Relaxed structures from a DFT study of F on O's site in amorphous In-Ga oxide (In:Ga = 3:1)

They can include metastable forms and reference structures, such as a clean host or a free molecule. Learned potentials proposed many of the starting structures, and made any amorphous part.

A periodic cell (FGa18In54O107, charge +1), relaxed in r2SCAN:
180
Lattice="13.2593 0 0 0 13.2593 0 0 0 13.2593" pbc="T T T"
In 4.904 10.467 0.038
O 9.752 12.444 0.126
O 1.596 7.748 0.17
In 4.342 1.319 0.325
O 2.117 2.345 0.289
Ga 5.384 4.588 0.355
O 0.242 0.036 0.53
In 3.497 7.088 0.531
In 8.472 10.635 0.475
O 0.264 4.757 0.777
O 11.447 6.813 0.838
In 11.581 11.447 0.842
Ga 1.979 4.06 0.911
O 7.228 4.157 0.905
O 5.392 6.328 0.908
Ga 1.542 11.971 1.02
O 10.31 9.733 1.059
O 10.127 4.495 1.206
O 8.735 6.773 1.243
O 3.145 13.12 1.242
O 4.807 3.125 1.402
In 6.829 7.67 1.41
O 0.174 10.654 1.415
O 5.968 0.552 1.517
O 11.703 2.116 1.54
O 8.66 1.168 1.848
In 6.908 2.358 2.083
Ga 8.457 5.057 2.086
O 4.698 10.543 2.059
In 12.056 5.152 2.297
In 10.406 8.057 2.308
O 7.819 11.292 2.33
In 12.898 0.672 2.463
O 2.598 4.622 2.557
O 3.252 7.436 2.626
In 10.157 2.501 2.845
In 5.891 12.109 2.788
O 11.24 12.518 2.754
Ga 2.85 0.227 3.014
O 1.28 12.463 2.958
In 8.989 12.766 3.145
O 8.411 3.564 3.236
O 0.244 6.448 3.198
O 6.185 8.372 3.239
Ga 2.03 6.217 3.318
In 4.049 3.315 3.482
In 4.091 9.116 3.497
In 0.196 10.496 3.522
O 2.518 1.908 3.572
O 10.775 6.364 3.61
O 11.814 9.07 3.623
O 11.596 3.758 3.783
O 7.79 5.972 3.779
O 6.045 2.465 3.955
O 4.286 12.92 4.001
O 9.015 8.493 4.087
O 1.998 9.606 4.199
O 5.09 4.965 4.305
O 9.909 1.085 4.417
O 7.047 12.853 4.417
O 12.652 1.115 4.477
Ga 7.345 7.744 4.495
In 6.969 4.173 4.896
In 12.448 6.994 4.918
In 10.411 9.851 4.911
Ga 11.337 12.993 4.886
O 9.642 11.78 4.968
Ga 12.573 2.92 5.076
O 2.368 6.141 5.14
O 4.643 10.279 5.124
O 12.539 11.534 5.143
O 1.082 3.281 5.316
In 9.436 6.041 5.253
Ga 4.154 5.983 5.438
F 5.035 7.606 5.431
In 5.837 1.048 5.512
Ga 2.3 1.944 5.634
In 3.43 11.899 5.635
O 4.121 2.35 5.706
O 2 0.172 5.904
O 8.806 4.1 5.981
O 13.172 8.579 6.023
Ga 1.648 9.117 5.956
In 9.479 2.04 6.197
O 12.909 5.343 6.197
O 7.584 6.945 6.229
In 7.824 11.943 6.175
O 10.834 6.967 6.442
O 11.433 2.901 6.541
O 7.692 0.789 6.727
O 1.888 10.875 6.735
O 11.339 0.059 6.804
O 6.41 3.299 6.843
In 1.541 4.768 6.785
O 7.211 10.019 6.782
In 0.368 12.518 6.805
O 5.053 12.74 6.752
In 5.148 9.428 6.932
O 10.332 9.84 6.942
O 3.985 5.322 7.124
O 3.008 8.492 7.058
O 2.35 2.865 7.546
In 4.473 3.334 7.628
In 11.463 4.98 7.615
In 11.787 8.522 7.802
Ga 7.118 6.982 8.05
In 10.881 11.652 8.077
In 7.933 3.757 8.244
O 8.755 11.914 8.21
O 9.526 2.035 8.317
O 5.478 7.876 8.321
O 12.92 11.29 8.349
In 11.702 1.654 8.389
In 3.419 6.926 8.446
In 8.583 9.73 8.428
O 0.343 0.722 8.508
O 9.58 4.953 8.513
O 4.349 10.573 8.542
Ga 4.632 12.428 8.498
O 1.641 5.809 8.59
O 0.419 8.711 8.653
In 2.088 9.996 8.682
In 8.066 0.656 8.927
O 12.277 3.581 8.995
O 6.782 5.406 8.969
O 11.713 6.672 9.111
O 8.483 7.716 9.116
O 3.029 12.967 9.14
In 2.134 1.623 9.279
O 10.646 9.749 9.391
O 5.989 13.243 9.518
O 4.257 2.579 9.565
O 11.197 13.106 9.748
O 7.184 2.504 9.837
In 0.438 7.055 9.793
O 2.9 8.446 10.002
O 6.994 9.901 9.975
O 4.117 5.812 10.076
In 9.877 6.159 10.119
In 13.189 12.302 10.192
In 4.939 8.994 10.353
O 1.544 10.841 10.524
Ga 5.505 1.636 10.594
Ga 5.881 5.763 10.559
O 1.617 3.026 10.729
In 12.955 3.963 10.852
In 6.721 11.731 10.893
O 8.307 13.118 10.896
In 2.843 4.591 11.012
O 6.221 7.452 11.117
O 1.27 0.313 11.204
O 4.744 10.993 11.248
In 2.992 12.294 11.234
O 0.912 5.655 11.288
In 7.989 8.499 11.341
In 10.127 12.236 11.319
In 11.194 9.294 11.379
O 13.03 8.279 11.541
O 4.15 0.722 11.636
O 8.695 5.319 11.727
O 9.92 7.581 11.74
O 9.202 10.272 11.681
O 5.789 4.412 11.795
In 7.725 3.455 11.851
O 11.36 4.971 11.945
O 11.963 11.266 11.875
O 12.532 2.245 11.968
In 1.86 9.257 11.997
O 6.392 1.794 12.328
O 9.218 2.148 12.42
O 4.025 8.71 12.544
Ga 0.805 1.435 12.6
Ga 10.009 6.009 13.026
In 13.204 6.611 12.964
O 2.551 11.049 13.014
O 6.794 11.865 12.969
In 7.959 0.504 13.127
In 10.955 3.005 13.054
O 3.274 4.99 13.073
O 7.015 9.134 13.252

A periodic cell (FGa18In54O107, charge +1), relaxed in HSE06:
180
Lattice="13.2593 0 0 0 13.2593 0 0 0 13.2593" pbc="T T T"
O 7.014 9.143 0.003
In 4.898 10.447 0.041
O 1.587 7.744 0.129
O 9.764 12.435 0.107
In 4.334 1.321 0.333
O 2.117 2.369 0.273
Ga 5.415 4.598 0.353
O 0.248 0.048 0.534
In 3.48 7.092 0.536
In 8.466 10.647 0.478
O 0.275 4.792 0.808
O 11.44 6.827 0.836
In 11.558 11.403 0.84
Ga 1.981 4.077 0.905
O 7.23 4.15 0.921
O 5.381 6.338 0.896
Ga 1.535 11.985 1.026
O 10.274 9.733 1.093
O 10.135 4.507 1.216
O 8.721 6.766 1.243
O 3.128 13.146 1.252
O 4.806 3.139 1.377
In 6.827 7.663 1.398
O 0.157 10.679 1.434
O 5.932 0.575 1.537
O 11.665 2.091 1.544
O 8.646 1.153 1.847
In 6.912 2.35 2.082
Ga 8.467 5.049 2.083
O 4.719 10.54 2.055
In 12.053 5.169 2.303
In 10.406 8.052 2.314
O 7.813 11.318 2.32
In 12.852 0.636 2.446
O 2.613 4.629 2.548
O 3.225 7.453 2.621
O 11.216 12.497 2.742
In 5.892 12.124 2.768
In 10.156 2.498 2.864
Ga 2.842 0.234 3.026
O 1.271 12.483 2.954
In 8.994 12.764 3.144
O 8.412 3.549 3.226
O 0.245 6.433 3.232
O 6.174 8.335 3.229
Ga 2.033 6.209 3.328
In 4.074 3.331 3.449
In 4.087 9.119 3.486
In 0.183 10.5 3.529
O 2.585 1.918 3.612
O 10.782 6.373 3.621
O 11.791 9.098 3.627
O 11.613 3.753 3.769
O 7.804 5.949 3.786
O 6.044 2.457 3.954
O 4.274 12.885 3.997
O 8.999 8.495 4.068
O 1.98 9.614 4.2
O 5.095 4.94 4.33
O 9.898 1.081 4.429
O 12.625 1.112 4.444
O 7.037 12.829 4.419
Ga 7.345 7.718 4.475
In 6.976 4.15 4.898
In 12.452 6.966 4.941
In 10.375 9.839 4.905
Ga 11.338 12.987 4.897
O 9.643 11.776 4.965
Ga 12.577 2.902 5.065
O 2.382 6.1 5.141
O 4.599 10.246 5.137
O 12.565 11.555 5.139
O 1.078 3.255 5.344
In 9.437 6.03 5.252
F 5.023 7.585 5.439
In 5.816 0.999 5.483
Ga 4.162 5.962 5.458
In 3.419 11.891 5.639
Ga 2.331 1.945 5.652
O 4.161 2.298 5.77
O 2 0.172 5.903
O 8.824 4.094 5.95
O 13.179 8.552 6.025
Ga 1.645 9.125 5.955
In 9.471 2.054 6.194
O 12.912 5.34 6.239
O 7.591 6.959 6.218
In 7.84 11.96 6.176
O 10.832 6.952 6.431
O 11.437 2.885 6.532
O 7.667 0.8 6.72
O 11.371 0.039 6.81
In 1.544 4.76 6.796
O 7.201 10.06 6.803
O 1.891 10.873 6.75
In 0.378 12.523 6.811
O 5.035 12.71 6.754
O 6.426 3.389 6.863
In 5.144 9.444 6.938
O 10.348 9.838 6.931
O 3.981 5.319 7.145
O 2.987 8.494 7.075
O 2.366 2.882 7.549
In 4.493 3.331 7.633
In 11.46 4.953 7.628
In 11.778 8.506 7.777
Ga 7.109 6.997 8.032
In 10.906 11.64 8.08
O 8.787 11.929 8.184
O 9.532 2.014 8.296
In 7.927 3.769 8.26
O 5.473 7.887 8.305
In 11.707 1.638 8.374
In 3.411 6.93 8.45
In 8.579 9.76 8.425
O 12.941 11.31 8.361
O 0.355 0.736 8.508
O 9.575 4.949 8.499
Ga 4.633 12.425 8.505
O 1.63 5.834 8.586
O 4.356 10.568 8.559
O 0.386 8.714 8.666
In 2.066 9.976 8.687
In 8.075 0.653 8.917
O 12.234 3.561 9.017
O 6.814 5.442 8.995
O 11.678 6.673 9.099
O 8.47 7.746 9.089
O 3.046 12.98 9.165
In 2.151 1.633 9.269
O 10.633 9.76 9.375
O 4.289 2.526 9.532
O 6.003 13.229 9.519
O 7.208 2.501 9.829
In 0.393 7.047 9.78
O 11.218 13.087 9.756
O 2.918 8.456 10.002
O 7.011 9.934 9.984
O 4.114 5.796 10.066
In 9.811 6.205 10.068
In 13.203 12.307 10.197
In 4.944 9.03 10.323
O 1.559 10.839 10.526
Ga 5.515 1.616 10.594
Ga 5.872 5.79 10.559
O 1.626 3.058 10.684
In 12.943 3.941 10.853
In 6.723 11.749 10.911
O 8.332 13.104 10.873
In 2.79 4.652 11.018
O 6.215 7.491 11.092
O 1.274 0.311 11.213
In 2.995 12.298 11.242
O 0.868 5.654 11.27
In 7.978 8.53 11.349
In 11.193 9.281 11.342
O 4.756 10.992 11.273
In 10.138 12.211 11.311
O 13.008 8.262 11.528
O 4.175 0.705 11.659
O 8.736 5.293 11.701
O 9.9 7.579 11.711
O 9.216 10.259 11.696
In 7.737 3.452 11.829
O 5.83 4.446 11.801
O 11.957 11.237 11.875
O 12.548 2.257 11.997
O 11.398 4.948 12.004
In 1.875 9.261 11.993
O 6.423 1.791 12.309
O 9.227 2.168 12.431
Ga 0.811 1.431 12.611
O 4.011 8.711 12.563
Ga 10.026 5.997 13.008
In 13.191 6.609 12.957
O 2.54 11.059 13.017
O 6.822 11.892 12.97
In 8.001 0.516 13.106
In 10.963 3.01 13.07
O 3.248 5.02 13.058

A periodic cell (FGa18In54O107, charge -1), relaxed in r2SCAN:
180
Lattice="13.2593 0 0 0 13.2593 0 0 0 13.2593" pbc="T T T"
O 9.8 12.423 0.119
O 2.119 2.436 0.18
In 4.667 10.396 0.205
In 4.354 1.363 0.281
O 1.671 7.791 0.269
Ga 5.398 4.597 0.353
O 0.202 0.038 0.53
In 8.492 10.59 0.485
In 3.65 7.241 0.688
O 0.256 4.761 0.764
O 11.483 6.8 0.827
In 11.592 11.459 0.823
Ga 1.99 4.102 0.908
O 7.262 4.086 0.861
O 5.491 6.28 0.951
Ga 1.531 12 1.027
O 2.989 0.053 1.148
O 10.341 9.742 1.111
O 10.161 4.453 1.186
O 8.784 6.727 1.249
O 4.805 3.138 1.393
O 0.17 10.666 1.406
O 5.907 0.579 1.536
O 11.692 2.055 1.503
In 6.774 7.782 1.623
O 4.938 8.807 1.589
O 8.647 1.093 1.846
In 6.911 2.333 2.077
Ga 8.46 5.026 2.058
O 4.211 11.137 2.162
In 12.032 5.121 2.29
In 10.394 8.016 2.306
O 7.773 11.223 2.369
In 12.916 0.673 2.484
O 2.543 4.539 2.6
In 10.152 2.442 2.812
O 3.165 7.356 2.811
In 5.878 12.161 2.815
O 11.263 12.489 2.781
Ga 2.911 0.204 2.969
O 1.305 12.465 2.96
O 8.423 3.506 3.199
O 0.207 6.388 3.217
In 8.976 12.708 3.155
In 3.824 9.311 3.317
Ga 1.976 6.116 3.38
In 4.055 3.293 3.481
In 0.117 10.538 3.499
O 2.503 1.879 3.552
O 10.777 6.321 3.624
O 11.822 9.04 3.631
O 11.599 3.684 3.74
O 7.83 5.875 3.763
O 6.06 2.46 3.955
O 9.092 8.399 4.149
O 4.317 13.082 4.092
O 1.883 9.646 4.182
O 5.098 4.958 4.266
Ga 7.309 7.723 4.262
O 9.903 1.053 4.422
O 7.066 12.866 4.428
O 12.653 1.083 4.499
In 6.976 4.171 4.891
In 12.418 6.974 4.919
In 10.424 9.823 4.929
Ga 11.325 12.976 4.897
O 4.6 10.291 5.029
O 9.639 11.747 4.976
Ga 12.547 2.902 5.078
O 2.349 6.002 5.199
F 5.006 7.666 5.206
O 12.524 11.515 5.17
O 1.052 3.24 5.307
In 9.389 6.114 5.268
Ga 4.168 6.025 5.369
In 5.83 1.074 5.534
Ga 2.303 1.935 5.568
In 3.447 11.931 5.636
O 4.103 2.396 5.678
O 2.012 0.184 5.947
Ga 1.616 9.13 5.941
O 8.809 4.093 5.998
O 12.846 5.269 6.143
O 13.165 8.526 6.052
In 9.46 2.035 6.192
O 7.531 6.914 6.163
In 7.822 11.939 6.19
O 11.416 2.863 6.542
O 10.829 6.945 6.482
O 7.702 0.764 6.746
O 1.893 10.878 6.723
O 11.36 0.03 6.819
O 6.417 3.225 6.817
In 1.481 4.732 6.772
In 5.126 9.404 6.842
O 7.175 10.056 6.816
In 0.369 12.537 6.815
O 5.069 12.737 6.771
O 3.017 8.477 6.962
O 10.325 9.822 6.955
O 4.186 5.405 7.082
O 2.361 2.913 7.536
In 4.472 3.396 7.595
In 11.436 4.958 7.605
In 11.758 8.477 7.822
Ga 7.115 6.966 7.998
In 10.904 11.614 8.088
In 7.927 3.736 8.232
O 8.783 11.893 8.222
O 9.536 2.004 8.319
O 5.489 7.886 8.258
In 11.705 1.639 8.398
In 3.454 6.913 8.382
O 12.955 11.306 8.362
O 0.366 0.74 8.524
O 9.585 4.912 8.545
O 1.635 5.852 8.505
In 8.549 9.723 8.46
O 4.357 10.542 8.535
Ga 4.652 12.397 8.516
O 0.379 8.747 8.676
In 2.084 9.994 8.664
In 8.084 0.623 8.944
O 6.785 5.387 8.936
O 12.288 3.575 8.98
O 11.75 6.634 9.124
O 8.485 7.697 9.083
O 3.037 12.943 9.14
In 2.19 1.638 9.257
O 10.671 9.727 9.388
O 4.309 2.477 9.456
O 6.015 13.185 9.544
O 7.205 2.482 9.836
In 0.49 7.069 9.778
O 11.216 13.092 9.753
O 2.88 8.393 9.88
O 4.114 5.706 9.982
O 6.992 9.888 10.026
In 9.933 6.081 10.163
In 13.219 12.307 10.203
In 4.911 9.005 10.363
Ga 5.864 5.735 10.522
O 1.581 10.832 10.523
Ga 5.532 1.608 10.562
O 1.653 3.09 10.648
In 12.98 3.981 10.833
O 8.328 13.085 10.901
In 6.72 11.697 10.985
In 2.848 4.645 11.111
O 6.193 7.427 11.054
O 1.293 0.313 11.224
In 3.017 12.294 11.245
O 0.918 5.688 11.303
In 10.143 12.185 11.305
In 7.994 8.423 11.358
In 11.219 9.272 11.371
O 4.754 11.013 11.371
O 4.139 0.76 11.598
O 13.079 8.281 11.568
O 8.664 5.326 11.74
O 9.966 7.552 11.723
O 9.258 10.245 11.665
O 5.76 4.386 11.776
O 12.561 2.255 11.942
In 7.717 3.453 11.873
O 11.306 4.928 11.869
O 12.006 11.249 11.856
In 1.843 9.234 11.991
O 6.407 1.761 12.311
O 3.923 8.7 12.337
O 9.229 2.139 12.406
Ga 0.809 1.431 12.615
In 10.971 2.999 13.021
Ga 9.999 6.017 13.047
In 0.037 6.66 13.037
O 2.506 11.046 13.031
O 6.886 11.879 13.037
In 8.007 0.487 13.104
O 3.289 5.067 13.128
O 7.247 8.988 13.25

A periodic cell (FGa18In54O107, charge -1), relaxed in HSE06:
180
Lattice="13.2593 0 0 0 13.2593 0 0 0 13.2593" pbc="T T T"
O 7.228 9.043 0.036
O 9.869 12.437 0.092
O 2.118 2.424 0.192
O 1.635 7.749 0.214
In 4.552 10.348 0.228
In 4.326 1.362 0.3
Ga 5.433 4.601 0.334
O 0.196 0.033 0.536
In 8.496 10.634 0.508
In 3.599 7.213 0.689
O 7.272 4.082 0.849
O 0.277 4.774 0.814
O 11.477 6.82 0.83
In 11.584 11.419 0.82
Ga 1.999 4.097 0.907
O 5.462 6.287 0.92
Ga 1.512 12.001 1.042
O 2.98 0.036 1.163
O 10.174 4.451 1.224
O 8.781 6.716 1.208
O 10.306 9.757 1.156
O 4.81 3.154 1.364
O 0.149 10.676 1.438
O 11.664 2.037 1.523
O 5.829 0.611 1.584
In 6.731 7.788 1.617
O 4.868 8.77 1.585
O 8.636 1.088 1.834
Ga 8.471 5.025 2.037
In 6.907 2.324 2.054
O 4.232 11.107 2.171
In 12.028 5.138 2.306
In 10.376 8.009 2.301
O 7.765 11.258 2.375
In 12.864 0.633 2.472
O 2.573 4.533 2.593
In 10.144 2.456 2.828
O 3.099 7.362 2.8
In 5.872 12.175 2.795
O 11.235 12.472 2.787
Ga 2.895 0.208 2.982
O 1.288 12.481 2.961
O 8.404 3.488 3.173
In 8.97 12.725 3.161
O 0.208 6.344 3.281
In 3.803 9.291 3.33
Ga 1.978 6.08 3.403
In 4.087 3.298 3.458
In 0.094 10.528 3.518
O 2.558 1.891 3.58
O 10.779 6.337 3.631
O 11.789 9.057 3.645
O 11.604 3.686 3.745
O 7.856 5.846 3.754
O 6.061 2.445 3.946
O 9.064 8.402 4.115
O 4.296 13.044 4.094
Ga 7.307 7.676 4.219
O 1.869 9.66 4.188
O 5.117 4.931 4.288
O 9.892 1.057 4.429
O 7.048 12.848 4.433
O 12.629 1.075 4.471
In 6.996 4.14 4.874
In 12.408 6.962 4.942
In 10.366 9.807 4.916
Ga 11.323 12.964 4.898
O 9.633 11.746 4.973
Ga 12.543 2.872 5.068
O 4.554 10.261 5.052
O 2.386 5.934 5.21
F 4.99 7.643 5.195
O 12.551 11.539 5.171
O 1.038 3.21 5.345
In 9.39 6.096 5.262
Ga 4.197 5.992 5.401
In 5.812 1.035 5.506
Ga 2.328 1.935 5.576
In 3.437 11.926 5.647
O 4.135 2.36 5.719
O 2.01 0.184 5.949
Ga 1.616 9.14 5.944
O 8.828 4.081 5.96
O 13.175 8.513 6.05
O 7.53 6.911 6.127
In 9.461 2.042 6.192
O 12.855 5.294 6.206
In 7.832 11.953 6.189
O 11.425 2.851 6.542
O 10.815 6.945 6.463
O 7.682 0.772 6.739
O 1.898 10.878 6.744
O 11.382 0.019 6.819
O 6.437 3.285 6.825
In 1.481 4.721 6.783
O 7.161 10.092 6.838
In 0.376 12.54 6.819
O 5.047 12.728 6.779
In 5.115 9.427 6.862
O 10.342 9.829 6.938
O 3.003 8.481 6.975
O 4.22 5.405 7.119
O 2.386 2.93 7.543
In 4.495 3.386 7.598
In 11.434 4.931 7.622
In 11.752 8.478 7.79
Ga 7.095 6.978 7.951
In 10.922 11.609 8.079
In 7.917 3.744 8.237
O 5.489 7.898 8.236
O 8.809 11.905 8.192
O 9.546 1.987 8.298
In 11.713 1.622 8.388
In 3.454 6.92 8.387
O 12.967 11.317 8.365
O 0.381 0.749 8.523
O 9.575 4.908 8.514
O 1.641 5.863 8.503
In 8.535 9.761 8.468
Ga 4.66 12.404 8.528
O 4.371 10.55 8.567
O 0.354 8.737 8.682
In 2.07 9.97 8.667
In 8.093 0.624 8.928
O 12.255 3.554 9.005
O 6.823 5.427 8.954
O 8.469 7.726 9.015
O 11.694 6.648 9.107
In 2.204 1.648 9.249
O 3.062 12.965 9.175
O 4.337 2.461 9.449
O 10.646 9.737 9.369
O 6.029 13.18 9.56
In 0.434 7.04 9.746
O 7.227 2.483 9.82
O 11.246 13.072 9.75
O 2.906 8.407 9.864
O 4.117 5.733 10.002
In 9.791 6.211 10.042
O 7.01 9.931 10.061
In 13.236 12.301 10.202
In 4.907 9.036 10.379
Ga 5.87 5.777 10.519
O 1.602 10.825 10.519
Ga 5.549 1.608 10.575
O 1.665 3.101 10.627
In 12.972 3.949 10.84
O 8.381 13.079 10.856
O 6.216 7.473 11.04
In 6.724 11.738 11.024
In 2.816 4.683 11.09
O 1.298 0.291 11.241
O 0.889 5.674 11.264
In 11.223 9.259 11.326
In 10.172 12.159 11.29
In 3.025 12.293 11.256
In 7.978 8.497 11.422
O 4.775 11.02 11.447
O 13.057 8.253 11.538
O 4.173 0.743 11.63
O 8.751 5.292 11.681
O 9.936 7.565 11.682
O 9.286 10.24 11.697
In 7.745 3.463 11.846
O 5.817 4.427 11.766
O 12.019 11.209 11.838
O 12.58 2.251 11.97
O 11.418 4.93 12.005
In 1.81 9.211 11.972
O 6.459 1.773 12.296
O 3.88 8.683 12.326
O 9.278 2.189 12.393
Ga 0.815 1.411 12.629
Ga 10.029 6.012 13.01
In 13.257 6.608 13.002
O 2.461 11.03 13.035
O 7.004 11.985 13.031
In 8.118 0.535 13.052
In 11.011 3.023 13.056
O 3.263 5.062 13.1
